Relaxed crystal structures

CsCuS (Pnma), relaxed in PBE:
{"group": "Pnma", "cell": {"a": 13.387, "b": 5.411, "c": 6.102}, "sites": [["Cu", "4a", 0, 0, 0], ["S", "4c", 0.1012, 0.25, 0.1626], ["Cs", "4c", 0.8578, 0.25, 0.4774]]}

TaS2 (P63/mmc), no spin, relaxed in PBE:
{"group": "P6_3/mmc", "cell": {"a": 3.34, "c": 14.014}, "sites": [["Ta", "2b", 0, 0, 0.25], ["S", "4f", "1/3", "2/3", 0.1385]]}

NbS2 (P63/mmc), no spin, relaxed in PBE:
{"group": "P6_3/mmc", "cell": {"a": 3.349, "c": 13.554}, "sites": [["Nb", "2b", 0, 0, 0.25], ["S", "4f", "1/3", "2/3", 0.1348]]}
